Relaxed structures: amorphous SiO2/HfO2 with an oxide layer of 75% Tm and 25% Pa

Each slab has the added oxide between SiO2 below and HfO2 above. Learned potentials melted, quenched and relaxed it. DFT then relaxed only its middle, for up to 12 steps.

A slab (Hf24O110Pa2Si24Tm6), relaxed in r2SCAN:
166
Lattice="10.5 0 0 0 10.5 0 0 0 29" pbc="T T F"
O 6.755 5.609 5.162
O 3.919 6.022 5.152
O 9.316 6.219 5.169
O 10.026 8.776 5.168
O 8.464 3.611 5.336
O 1.366 6.71 5.334
O 8.96 0.891 5.551
Si 8.218 5.173 5.735
Si 10.4 7.28 5.736
O 2.693 2.35 5.848
Si 5.292 5.45 5.835
O 5.055 3.831 5.903
O 0.951 0.298 6.016
Si 9.948 10.167 6.018
Si 2.692 6.386 6.186
Si 8.991 2.382 6.255
O 4.995 1.237 6.543
Si 4.161 2.634 6.52
O 0.071 2.704 6.527
Si 1.38 1.749 6.614
O 3.12 7.67 7.08
O 5.401 6.365 7.202
O 5.299 9.043 7.154
O 2.547 5.173 7.279
O 8.339 5.241 7.354
O 10.437 7.407 7.367
O 9.418 9.768 7.516
O 8.08 2.36 7.609
Si 5.199 0.071 7.669
Si 4.609 7.704 7.737
O 3.86 3.095 8.042
O 1.715 1.569 8.177
O 6.625 0.3 8.377
Si 9.597 8.398 8.366
O 3.906 0.121 8.647
Si 3.162 4.442 8.607
O 8.208 7.57 8.636
Si 7.302 1.771 8.85
Si 8.342 5.941 8.795
Si 2.593 0.789 9.322
O 6.208 2.831 9.41
O 4.447 5.048 9.355
O 6.976 5.375 9.37
O 4.694 7.931 9.357
O 1.958 4.254 9.637
O 9.608 5.598 9.728
O 10.269 8.593 9.805
O 8.489 1.49 9.88
Si 5.844 4.373 9.859
O 1.877 9.976 10.051
O 3.008 1.772 10.493
Tm 6.365 8.853 10.6
Si 0.57 9.461 10.937
Si 1.97 4.712 11.207
Si 9.64 5.315 11.349
O 2.241 6.264 11.317
O 10.044 0.065 11.396
Si 8.711 0.936 11.372
O 5.726 4.505 11.451
O 6.889 7.068 11.476
Tm 3.189 8.077 11.458
O 8.328 4.368 11.582
O 7.367 0.12 11.719
O 0.441 4.348 11.749
Si 3.041 2.133 12.104
O 2.988 3.803 12.084
O 5.022 9.212 12.071
Si 6.038 5.897 12.217
O 9.688 6.625 12.233
O 1.202 8.779 12.252
O 9.09 2.146 12.375
O 4.384 1.591 12.725
O 1.705 1.619 12.807
O 4.646 6.522 12.768
Si 8.178 3.422 12.901
Tm 6.052 0.717 13.454
O 6.846 2.794 13.501
O 6.915 5.604 13.537
O 3.161 8.254 13.628
Tm 0.385 2.861 13.829
Tm 8.446 7.198 13.813
O 7.032 8.749 13.979
O 8.998 4.098 14.118
Hf 5.134 8.206 14.08
Hf 1.364 8.642 14.362
O 9.816 8.703 14.574
O 9.737 1.155 14.675
O 1.89 4.109 14.687
Pa 3.429 5.351 14.895
O 4.99 4.044 15.141
O 4.781 9.999 15.113
Hf 6.933 4.521 15.309
O 4.964 6.824 15.521
O 1.749 7.038 15.537
O 7.037 0.322 15.674
O 1.493 10.068 15.666
O 7.941 6.353 15.817
Pa 9.134 10.295 15.902
O 7.651 2.932 16.216
Si 5.696 10.273 16.423
O 3.134 5.182 17.061
O 5.271 1.093 17.323
O 10.378 1.099 17.281
O 5.774 8.864 17.313
O 6.362 5.052 17.433
O 0.234 5.206 17.399
Hf 7.107 7.033 17.448
O 8.503 8.731 17.391
Hf 1.652 6.551 17.526
Hf 1.573 0.004 17.604
O 0.773 8.481 17.697
Hf 6.894 2.606 17.916
O 2.463 1.711 18.223
O 7.956 0.981 18.344
O 3.239 9.857 18.501
Tm 4.538 5.171 18.716
O 8.49 6.636 18.822
O 3.227 7.008 18.813
O 8.379 3.438 18.97
Hf 9.733 4.952 19.028
Hf 9.786 8.336 18.99
Hf 4.152 1.256 19.054
Hf 9.665 1.677 19.07
Hf 4.574 8.502 19.065
O 5.286 3.063 19.267
O 5.811 6.872 19.332
O 0.456 6.701 19.529
O 0.205 10.284 19.477
O 0.364 3.28 19.567
O 5.508 10.25 19.651
O 4.417 1.494 21.164
O 9.667 1.499 21.162
O 4.42 4.995 21.165
O 9.67 5 21.163
O 4.422 8.5 21.167
O 9.674 8.493 21.165
O 1.692 1.494 21.358
O 6.941 1.496 21.361
O 1.695 4.995 21.36
O 6.945 4.996 21.359
O 1.7 8.494 21.358
O 6.947 8.493 21.36
Hf 0.578 3.245 21.645
Hf 5.827 3.246 21.648
Hf 0.58 6.746 21.649
Hf 5.831 6.744 21.649
Hf 0.58 10.243 21.645
Hf 5.828 10.243 21.649
Hf 3.163 1.493 22.747
Hf 8.412 1.495 22.746
Hf 3.163 4.992 22.748
Hf 8.415 4.995 22.748
Hf 3.166 8.493 22.75
Hf 8.417 8.494 22.749
O 4.454 3.244 23.117
O 9.705 3.247 23.114
O 4.457 6.742 23.118
O 9.708 6.745 23.12
O 4.457 10.246 23.122
O 9.707 10.247 23.113
O 2.014 3.242 23.174
O 7.264 3.247 23.175
O 2.016 6.745 23.178
O 7.267 6.744 23.177
O 2.015 10.243 23.174
O 7.266 10.243 23.175

A slab (Hf24O110Pa2Si24Tm6), relaxed in r2SCAN:
166
Lattice="10.5 0 0 0 10.5 0 0 0 29" pbc="T T F"
O 10.116 6.56 5.147
O 10.09 9.16 5.077
O 9.346 1.275 5.161
O 9.196 4.045 5.293
O 2.081 8.043 5.386
Si 0.441 7.893 5.658
O 7.469 5.895 5.827
Si 9.087 5.543 5.938
O 7.614 9.796 5.949
Si 9.2 10.285 5.853
O 4.703 9.292 5.977
O 5.853 1.203 6.143
Si 9.341 2.633 6.082
O 4.55 5.86 6.134
Si 3.198 8.731 6.459
Si 6.062 10.117 6.489
O 5.995 3.833 6.604
Si 6.083 5.442 6.6
O 0.166 2.857 6.984
Si 6.465 2.39 7.086
O 8.076 2.392 7.062
O 2.293 9.936 7.053
Si 3.392 6.002 7.335
O 0.282 7.858 7.3
O 10.027 10.475 7.258
O 1.754 5.787 7.401
O 9.614 5.577 7.515
O 3.493 7.612 7.612
O 6.267 6.156 8.043
Si 1.002 10.329 7.953
Si 0.398 6.431 8.11
O 6.15 9.936 8.105
O 3.85 4.76 8.305
O 1.461 1.271 8.534
Si 0.568 2.601 8.526
O 6.029 2.026 8.604
O 1.496 3.769 9.1
Si 6.405 0.581 9.267
O 1.106 9.415 9.332
O 9.775 2.405 9.469
Si 3.043 4.002 9.532
Si 6.545 6.204 9.62
O 0.157 6.643 9.67
O 7.944 7.013 9.74
O 7.929 0.538 9.857
O 3.777 2.624 9.875
O 6.666 4.693 10.184
O 5.35 0.46 10.465
O 5.41 6.982 10.512
Si 8.907 1.63 10.578
Si 9.275 6.576 10.562
Si 2.141 9.457 10.566
O 3.107 8.17 10.655
O 2.842 0.374 10.758
O 2.918 4.94 10.837
Si 4.098 1.409 10.905
O 9.079 5.044 11.014
O 7.968 2.672 11.366
Si 7.683 4.275 11.409
Si 4.31 7.506 11.548
O 9.97 0.905 11.617
O 9.341 7.609 11.796
O 1.28 9.433 12.005
Si 2.443 5.349 12.334
O 4.277 1.947 12.378
O 1.14 6.285 12.392
Si 0.494 0.284 12.683
O 3.693 6.433 12.661
O 4.753 8.634 12.664
O 7.057 4.79 12.78
Hf 0.155 7.806 13.219
O 2.271 4.054 13.318
O 9.688 4.11 13.458
O 1.464 1.272 13.551
O 10.362 9.875 13.872
Tm 3.511 2.387 14.22
Tm 8.236 5.279 14.411
Pa 3.584 8.729 14.446
Hf 0.509 3.586 14.651
O 9.575 6.991 14.689
O 1.683 7.587 14.707
O 4.454 0.442 14.881
O 9.862 1.948 15.298
Hf 0.744 0.495 15.647
O 1.77 5.04 15.679
O 2.375 9.813 15.724
O 1.887 2.338 15.929
O 6.597 5.504 15.886
O 6.592 9.871 15.949
O 4.246 3.456 16.088
O 9.749 4.671 16.07
Si 5.443 0.515 16.167
O 6.301 1.939 16.215
Hf 0.498 6.583 16.17
O 4.41 8.109 16.176
Tm 8.249 0.919 16.299
O 9.73 9.89 16.295
Tm 6.652 7.722 16.69
Hf 6.065 3.986 17.131
Pa 2.608 3.917 17.433
O 8.663 7.481 17.509
O 4.607 0.297 17.586
O 0.97 8.017 17.575
Tm 2.889 9.308 17.834
O 1.086 0.166 17.859
O 0.862 5.43 17.905
O 8.664 2.342 17.971
O 4.574 5.001 17.996
Hf 9.609 4.157 18.087
O 7.732 4.891 18.113
O 8.018 10.279 18.183
Hf 9.759 9.186 18.252
O 0.713 2.95 18.524
O 6.189 7.457 18.679
O 3.112 2.439 18.924
O 6.15 2.48 18.927
O 3.175 7.734 19.164
Hf 8 6.527 19.433
Hf 4.69 1.244 19.48
Hf 7.875 1.222 19.49
Hf 1.248 1.309 19.486
Hf 4.583 6.34 19.548
Tm 1.18 6.765 19.527
O 9.693 7.894 19.782
O 2.878 0.049 19.893
O 9.881 0.34 19.906
O 9.651 5.192 19.888
O 2.825 5.271 19.988
O 6.263 0.104 20.066
O 6.34 5.427 20.143
O 1.06 1.264 21.642
O 4.572 1.259 21.646
O 8.072 1.264 21.644
O 1.055 6.512 21.639
O 4.571 6.509 21.641
O 8.059 6.514 21.642
O 1.061 3.988 21.833
O 4.564 3.983 21.83
O 8.061 3.987 21.835
O 1.066 9.239 21.828
O 4.569 9.236 21.834
O 8.067 9.237 21.839
Hf 2.812 5.102 22.12
Hf 6.312 5.106 22.125
Hf 9.81 5.107 22.123
Hf 2.817 10.355 22.125
Hf 6.319 10.354 22.128
Hf 9.817 10.359 22.126
Hf 1.061 2.522 23.224
Hf 4.565 2.521 23.225
Hf 8.064 2.521 23.225
Hf 1.063 7.772 23.219
Hf 4.566 7.768 23.222
Hf 8.066 7.769 23.226
O 2.814 1.23 23.593
O 6.32 1.231 23.597
O 9.817 1.23 23.599
O 2.813 6.479 23.584
O 6.314 6.479 23.598
O 9.81 6.48 23.595
O 2.813 3.671 23.65
O 6.31 3.672 23.654
O 9.811 3.673 23.652
O 2.814 8.919 23.651
O 6.314 8.921 23.656
O 9.819 8.922 23.652

A slab (Hf24O110Pa2Si24Tm6), relaxed in r2SCAN:
166
Lattice="10.5 0 0 0 10.5 0 0 0 29" pbc="T T F"
O 8.869 8.301 5.2
O 10.175 5.834 5.322
O 6.502 7.397 5.448
O 0.759 0.532 5.458
O 0.396 3.266 5.503
O 6.655 10.052 5.451
O 6.299 2.237 5.587
O 8.28 4 5.602
O 0.887 8.255 5.762
Si 7.415 8.677 5.845
Si 10.03 7.358 5.888
Si 9.808 4.388 5.996
O 5.803 4.938 6
Si 6.811 3.659 6.194
Si 0.844 1.93 6.309
Si 6.358 0.833 6.432
Si 0.954 9.727 6.444
Si 6.037 6.415 6.643
O 2.39 1.992 6.872
O 4.859 0.7 7.148
O 2.43 9.941 7.112
O 7.738 0.859 7.33
O 4.779 7.23 7.285
O 10.222 1.77 7.508
O 9.678 7.114 7.452
O 7.6 8.695 7.487
O 10.159 9.803 7.466
Si 3.263 0.778 7.582
O 9.866 4.404 7.611
O 6.827 3.411 7.79
O 7.197 6.24 7.802
Si 9.21 0.554 7.977
Si 8.287 7.394 8.22
O 2.878 5.903 8.352
O 4.265 3.652 8.609
Si 3.914 7.117 8.628
Si 5.857 3.381 9.113
O 1.423 4.008 9.094
Si 10.295 4.063 9.136
O 3.173 0.918 9.165
Si 2.971 4.521 9.209
O 2.775 8.171 9.305
O 9.043 0.399 9.574
O 8.482 7.858 9.735
O 6.04 1.96 9.844
O 10.084 2.671 9.991
O 9.264 5.052 9.96
O 4.819 7.342 10.033
O 6.52 4.554 10.059
O 1.043 0.406 10.645
Si 10.137 1.19 10.584
Si 2.7 0.593 10.663
O 3.248 4.781 10.757
Si 3.565 8.185 10.758
Si 7.879 4.918 10.895
Tm 7.185 0.659 10.959
O 3.519 9.759 11.164
Si 8.055 7.905 11.307
O 7.634 6.375 11.626
O 6.996 9.101 11.613
O 3.025 1.748 11.679
O 9.22 1.085 11.896
O 8.153 3.815 12.006
O 3.17 7.438 12.187
O 9.403 8.29 12.216
Tm 3.028 3.624 12.403
O 6.659 1.262 12.93
O 0.963 3.504 13.277
O 4.838 3.416 13.404
Tm 8.93 2.638 13.469
Si 3.152 7.918 13.755
Si 5.925 2.382 13.894
O 4.128 9.132 13.982
Pa 9.951 9.114 14.056
O 1.583 8.161 14.227
Tm 5.969 9.962 14.269
O 9.885 0.784 14.39
O 7.925 8.885 14.524
O 7.157 3.119 14.708
Si 0.984 3.543 14.864
O 3.541 6.729 14.909
O 5.382 1.39 15.089
O 9.966 3.223 15.398
O 9.669 7.199 15.375
O 1.87 2.334 15.632
O 1.666 4.814 15.582
O 6.129 6.294 15.805
Tm 1.173 6.86 16.043
Hf 7.713 7.487 16.104
O 10.427 9.65 16.139
Si 4.545 6.249 16.152
O 6.101 8.901 16.195
Hf 0.04 1.277 16.255
Tm 6.059 2.991 16.621
O 4.26 4.691 16.599
Hf 2.617 3.531 17.267
O 4.139 2.32 17.436
O 4.032 7.081 17.487
O 9.145 0.908 17.615
O 6.631 1.116 17.583
O 0.598 2.948 17.741
O 8.354 6.146 17.707
O 7.944 3.456 17.786
O 8.105 8.709 17.807
O 0.862 5.604 17.882
O 1.14 8.198 17.871
O 1.189 0.39 17.951
Hf 6.19 9.7 17.977
O 4.302 10.316 18.03
Hf 9.648 4.443 18.234
Hf 9.931 9.526 18.239
Hf 2.639 9.501 18.514
Hf 4.407 1.627 19.345
Pa 7.799 1.899 19.31
O 2.636 2.833 19.302
O 6.079 8.082 19.268
Hf 0.882 1.789 19.515
O 5.931 2.882 19.509
Hf 4.499 6.683 19.526
Hf 1.065 6.81 19.514
Hf 7.914 7.035 19.471
O 9.784 8.042 19.643
O 9.677 2.98 19.749
O 2.843 8.073 19.818
O 6.22 0.283 19.932
O 9.839 0.266 19.93
O 2.771 5.576 19.92
O 9.688 5.561 19.936
O 6.242 5.688 19.935
O 2.646 0.35 19.994
O 0.961 1.48 21.601
O 4.465 1.476 21.601
O 7.969 1.479 21.605
O 0.965 6.731 21.613
O 4.467 6.726 21.61
O 7.972 6.728 21.609
O 0.968 4.204 21.809
O 4.464 4.199 21.799
O 7.969 4.202 21.804
O 4.47 9.449 21.795
O 0.969 9.451 21.801
O 7.973 9.451 21.799
Hf 2.719 0.066 22.081
Hf 6.221 0.067 22.084
Hf 9.72 0.07 22.087
Hf 2.717 5.318 22.096
Hf 6.217 5.317 22.09
Hf 9.719 5.32 22.097
Hf 0.966 2.728 23.191
Hf 4.465 2.728 23.186
Hf 7.967 2.731 23.191
Hf 0.969 7.984 23.196
Hf 4.47 7.982 23.191
Hf 7.971 7.982 23.192
O 2.715 1.435 23.552
O 6.216 1.435 23.557
O 9.717 1.438 23.562
O 2.719 3.877 23.624
O 6.213 3.877 23.614
O 9.716 3.879 23.623
O 2.719 6.689 23.567
O 6.222 6.687 23.562
O 9.718 6.69 23.571
O 2.722 9.132 23.614
O 6.22 9.129 23.612
O 9.72 9.134 23.619

A slab (Hf24O110Pa2Si24Tm6), relaxed in r2SCAN:
166
Lattice="10.5 0 0 0 10.5 0 0 0 29" pbc="T T F"
O 4.819 0.511 5.181
O 2.461 5.691 5.344
O 5.513 8.206 5.332
O 1.726 8.403 5.447
O 7.354 10.024 5.448
O 10.147 10.12 5.421
O 2.208 0.648 5.508
O 3.628 3.132 5.535
O 5.112 5.533 5.521
O 7.657 6.452 5.486
O 10.402 6.494 5.714
Si 5.764 9.775 5.776
Si 3.611 1.467 5.857
Si 3.704 4.766 5.947
Si 6.106 6.777 5.924
Si 1.202 9.896 5.927
Si 1.471 6.856 5.982
Si 8.765 9.824 6.265
Si 8.962 6.721 6.456
O 8.879 8.307 6.861
O 5.441 9.821 7.383
O 8.666 0.412 7.455
O 3.866 1.414 7.457
O 6.324 6.992 7.53
O 1.096 9.805 7.531
O 8.414 3.063 7.603
O 3.632 4.993 7.568
O 1.766 6.825 7.591
O 8.94 5.704 7.736
Si 5.03 0.634 8.274
O 6.371 1.542 8.325
Si 7.987 1.631 8.252
Si 3.048 6.274 8.412
Si 8.961 4.293 8.533
O 4.09 7.516 8.611
O 0.04 3.918 8.893
Si 5.646 7.07 9.012
Si 0.789 9.752 9.114
O 10.349 8.484 9.513
O 2.275 9.555 9.699
O 4.58 0.443 9.766
O 0.263 0.652 9.778
O 8.366 1.544 9.833
O 8.086 4.466 9.848
O 2.82 5.613 9.862
O 5.792 5.656 9.873
O 6.204 8.181 10.041
Si 0.157 4.358 10.511
O 10.067 5.894 10.521
Si 3.357 10.309 10.57
Si 9.713 1.434 10.744
Si 6.739 4.594 10.732
Si 10.369 7.482 10.815
O 6.214 3.125 10.983
O 10.013 3 11.203
O 3.616 3.35 11.312
Si 2.937 4.811 11.266
O 4.116 9.126 11.377
O 2.71 0.915 11.507
O 1.383 4.506 11.548
O 1.288 7.622 11.498
Si 5.766 8.789 11.502
O 9.143 7.971 11.802
O 6.598 10.078 11.8
O 9.29 0.717 12.103
Tm 6.847 1.564 12.191
O 7.112 5.142 12.279
Si 3.387 2.138 12.38
O 3.69 5.71 12.385
O 5.577 7.734 12.712
Tm 2.923 7.787 12.656
O 4.784 1.597 13.08
Si 9.218 8.178 13.395
O 2.414 2.347 13.63
Tm 5.473 5.9 13.61
O 0.093 9.038 13.741
O 8.293 2.48 13.811
Pa 8.504 4.513 14.13
O 8.905 6.734 14.129
O 2.905 9.435 14.078
Tm 9.77 0.636 14.207
O 8.215 9.273 14.158
O 1.791 6.924 14.297
Tm 3.412 0.954 14.925
O 6.588 4.569 14.965
Hf 1.441 8.907 15.276
O 4.095 5.971 15.368
O 1.121 0.444 15.545
Si 2.446 6.109 15.535
O 9.47 4.155 15.898
O 1.658 4.81 15.991
O 6.446 7.675 15.957
Hf 8.173 8.743 16.12
O 10.173 8.126 16.248
O 4.471 9.91 16.227
O 9.127 0.174 16.25
O 4.446 2.369 16.375
O 2.438 7.485 16.568
Hf 4.688 7.96 16.849
Pa 5.325 4.143 17.052
Hf 0.162 4.329 17.504
O 6.813 5.364 17.64
O 7.113 9.621 17.623
Hf 0.073 0.467 17.655
O 1.611 9.551 17.712
Tm 5.439 0.6 17.763
O 0.954 2.409 17.816
O 6.617 2.5 17.792
Hf 0.539 7.636 18.049
O 4.322 6.251 18.075
O 1.393 5.791 18.208
O 9.472 6.353 18.159
O 4.51 8.912 18.627
O 9.778 9.098 18.714
O 3.805 3.838 18.772
O 9.166 3.933 18.886
O 3.787 0.936 19.038
O 9.121 0.986 18.962
Hf 2.422 2.396 19.348
Hf 7.9 5.773 19.261
Hf 7.845 2.485 19.382
Hf 2.945 5.658 19.38
Hf 2.836 9.619 19.385
Hf 7.986 9.576 19.419
O 1.853 7.733 19.776
O 7.229 7.661 19.801
O 1.401 0.641 19.866
O 6.709 0.664 19.874
O 1.561 4.126 19.964
O 6.776 4.183 19.977
O 2.773 2.419 21.512
O 8.026 2.419 21.53
O 2.769 5.918 21.512
O 8.021 5.923 21.53
O 2.775 9.432 21.514
O 8.03 9.429 21.531
O 0.244 2.419 21.717
O 5.5 2.421 21.723
O 0.241 5.918 21.713
O 5.496 5.923 21.716
O 0.247 9.421 21.718
O 5.501 9.424 21.722
Hf 1.361 0.671 21.999
Hf 6.615 0.672 22.016
Hf 1.357 4.169 21.996
Hf 6.611 4.172 22.012
Hf 1.356 7.67 21.995
Hf 6.611 7.672 22.013
Hf 4.021 2.421 23.103
Hf 9.278 2.417 23.113
Hf 4.019 5.92 23.101
Hf 9.275 5.917 23.112
Hf 4.023 9.424 23.101
Hf 9.28 9.419 23.113
O 2.73 0.676 23.474
O 5.17 0.671 23.535
O 7.984 0.671 23.492
O 10.427 0.668 23.534
O 2.726 4.172 23.47
O 5.166 4.174 23.53
O 7.98 4.17 23.486
O 10.423 4.168 23.531
O 2.727 7.673 23.464
O 5.166 7.671 23.532
O 7.981 7.672 23.487
O 10.423 7.665 23.529

A slab (Hf24O110Pa2Si24Tm6), relaxed in r2SCAN:
166
Lattice="10.5 0 0 0 10.5 0 0 0 29" pbc="T T F"
O 3.032 5.545 5.13
O 3.666 2.724 5.207
O 1.016 7.548 5.164
O 8.821 7.913 5.431
O 10.329 9.98 5.355
O 4.324 0.111 5.591
O 6.169 8.656 5.555
O 1.853 0.997 5.738
O 6.963 6.157 5.795
Si 2.386 6.914 5.812
O 3.54 8.05 5.792
Si 10.304 8.427 5.833
O 9.912 2.078 5.851
Si 3.625 4.202 5.896
Si 3.38 1.358 6.058
Si 7.364 7.682 6.098
Si 4.714 9.126 6.136
Si 0.332 0.782 6.173
O 7.902 3.769 6.283
O 5.187 4.408 6.264
O 10.488 4.592 6.575
Si 6.7 4.818 6.641
Si 9.413 3.357 6.719
O 2.556 3.998 7.12
O 1.871 6.428 7.295
Si 1.29 4.928 7.531
O 10.494 8.426 7.463
O 3.558 1.579 7.665
O 7.48 7.823 7.698
O 4.841 9.188 7.737
O 0.295 0.471 7.777
O 9.469 2.91 8.279
O 6.757 5.049 8.252
Si 10.331 9.633 8.553
O 8.717 9.872 8.75
O 4.723 3.605 8.879
Si 4.18 2.087 9.043
O 1.031 4.842 9.076
Si 7.773 8.595 9.081
Si 4.961 9.572 9.303
Si 6.07 4.328 9.548
O 4.957 0.72 9.592
O 6.397 9.038 9.795
Si 9.647 2.753 9.87
O 0.391 9.1 9.957
O 0.699 2.252 10.058
O 8.636 7.662 10.09
O 3.752 8.877 10.157
O 6.902 3.175 10.273
O 3.272 2.3 10.395
O 9.599 4.254 10.603
Si 0.481 5.091 10.554
O 5.726 5.438 10.681
O 8.741 1.803 10.764
Si 10.033 8.008 10.848
O 0.398 6.634 10.885
Si 1.841 2.676 11.094
O 1.601 4.298 11.496
Si 7.602 2.58 11.789
Si 3.443 8.731 11.774
Tm 4.417 1.213 12.224
O 1.991 9.259 12.219
O 6.449 1.521 12.328
Si 5.921 5.263 12.306
O 9.782 8.536 12.338
O 1.948 1.867 12.436
O 4.623 9.632 12.452
O 6.877 3.988 12.634
O 3.668 7.311 12.55
O 4.434 4.777 12.883
O 6.416 6.579 13.061
O 8.669 2.48 13.16
O 1.071 6.645 13.514
Pa 2.778 5.622 13.809
Tm 0.236 2.269 13.888
Pa 0.697 8.752 13.904
Tm 5.314 8.099 13.997
O 4.58 2.189 14.096
O 10.263 0.232 14.282
Tm 6.842 2.476 14.482
O 2.308 3.613 14.452
O 2.2 1.046 14.855
Si 3.188 2.325 14.92
O 7.826 0.109 15.112
O 2.335 8.635 15.209
O 4.89 9.85 15.218
O 4.252 6.555 15.317
O 10.132 3.435 15.486
O 9.206 6.238 15.645
Si 9.352 10.465 15.634
O 9.757 8.868 15.811
O 6.529 4.179 15.939
O 6.668 7.77 15.926
O 1.673 5.798 16.076
O 6.372 1.558 16.508
O 3.579 2.289 16.494
Hf 6.387 10 16.478
Tm 3.077 10.432 16.486
Hf 10.399 4.986 16.552
Hf 5.783 5.9 16.602
O 9.825 0.96 16.798
Tm 2.717 7.346 16.969
Hf 8.554 7.504 16.975
O 8.572 3.932 17.784
O 4.886 4.272 17.841
O 1.785 9.114 17.76
O 7.981 9.374 17.776
O 4.818 9.823 17.769
Hf 6.571 2.926 17.877
O 1.172 3.439 17.868
O 7.139 6.27 18.095
O 9.758 6.367 18.244
O 4.387 6.695 18.154
Hf 9.938 2.421 18.287
Hf 3.1 2.904 18.34
O 2.642 1.006 18.733
O 7.929 1.654 18.843
O 5.054 1.976 18.99
Hf 8.565 5.194 19.44
O 10.366 0.971 19.512
Hf 1.34 10.019 19.49
Hf 8.461 10.343 19.532
Hf 4.753 0.083 19.589
Hf 4.87 5.351 19.572
O 3.317 4.181 19.941
O 6.646 4.312 19.89
O 9.875 3.839 19.979
O 10.063 9.08 20.005
O 6.564 9.688 20.042
O 3.187 9.349 20.104
O 1.373 0.059 21.678
O 4.88 0.061 21.672
O 8.383 0.055 21.681
O 1.369 5.306 21.678
O 4.878 5.306 21.674
O 8.374 5.305 21.678
O 1.373 2.782 21.866
O 4.876 2.785 21.867
O 8.374 2.778 21.867
O 1.377 8.034 21.869
O 4.881 8.036 21.858
O 8.383 8.031 21.869
Hf 3.124 3.902 22.16
Hf 6.627 3.902 22.161
Hf 10.122 3.901 22.16
Hf 3.13 9.153 22.156
Hf 6.634 9.154 22.156
Hf 10.13 9.154 22.167
Hf 1.375 1.317 23.259
Hf 4.877 1.319 23.256
Hf 8.376 1.317 23.262
Hf 1.374 6.568 23.258
Hf 4.877 6.571 23.251
Hf 8.376 6.566 23.259
O 3.132 0.029 23.623
O 6.628 0.03 23.625
O 10.13 0.029 23.639
O 3.125 5.282 23.624
O 6.627 5.28 23.63
O 10.124 5.277 23.63
O 3.125 2.47 23.686
O 6.625 2.471 23.691
O 10.124 2.469 23.687
O 3.131 7.721 23.681
O 6.625 7.721 23.681
O 10.127 7.719 23.694
